Relaxed structures: P63/mmc Sr(0001) on P63/mmc C(0001)

1 cell of Sr(0001) on 3 of C(0001), with [2-1-10] along [1-100]; the film is strained by −0.5% and −0.5% in the plane and +0.1% along its normal. The learned potential PET-MAD placed the film on the substrate, for up to three pairs of terminations. DFT then relaxed up to 6 Å on each side of the interface, with the rest of the substrate held and the rest of the film rigid, and the same atoms of each slab alone.

The interface (C24Sr4), relaxed in r2SCAN+rVV10:
28
Lattice="0 4.2539 0 -3.684 -2.1269 0 0 0 38.4" pbc="T T F"
C -1.247 -0.713 7.528
C -2.475 -0.005 7.528
C -0.019 -0.005 7.528
C -2.475 1.413 7.528
C -0.019 1.413 7.528
C -1.247 2.122 7.528
C -2.462 -1.42 11.032
C -2.462 -0.002 11.032
C -0.006 -0.002 11.032
C -1.234 0.707 11.032
C -1.234 2.125 11.032
C -0.006 2.834 11.032
C -3.636 -0.705 14.468
C -2.411 0.005 14.469
C -2.408 1.421 14.469
C -3.639 2.132 14.469
C -1.183 2.132 14.469
C -1.18 3.549 14.47
C -3.679 -2.096 17.829
C -2.444 -1.392 17.834
C -2.452 0.03 17.826
C -3.67 0.733 17.826
C -1.214 0.735 17.829
C -1.222 2.156 17.836
Sr -3.658 -0.669 20.385
Sr -1.196 -0.673 23.868
Sr -3.658 -0.691 27.352
Sr -1.199 -0.681 30.808

The slab of P63/mmc C(0001) alone (C24), relaxed in r2SCAN+rVV10:
24
Lattice="0 4.2539 0 -3.684 -2.1269 0 0 0 24" pbc="T T F"
C -1.247 -0.713 6.755
C -2.475 -0.005 6.755
C -0.019 -0.005 6.755
C -2.475 1.413 6.755
C -0.019 1.413 6.755
C -1.247 2.122 6.755
C -2.462 -1.42 10.258
C -2.462 -0.002 10.258
C -0.006 -0.002 10.258
C -1.234 0.707 10.258
C -1.234 2.125 10.258
C -0.006 2.834 10.258
C -3.679 -2.114 13.726
C -3.676 -0.698 13.725
C -1.22 -0.698 13.726
C -2.451 0.013 13.726
C -2.449 1.429 13.725
C -1.223 2.14 13.726
C -2.407 -0.013 17.198
C -3.638 0.698 17.198
C -1.182 0.698 17.198
C -3.635 2.114 17.198
C -1.179 2.114 17.198
C -2.41 2.825 17.198

The strained slab of P63/mmc Sr(0001) alone (Sr4), relaxed in r2SCAN+rVV10:
4
Lattice="0 4.2539 0 -3.684 -2.1269 0 0 0 24" pbc="T T F"
Sr -3.646 -0.675 6.786
Sr -1.194 -0.677 10.24
Sr -3.649 -0.686 13.758
Sr -1.189 -0.675 17.214
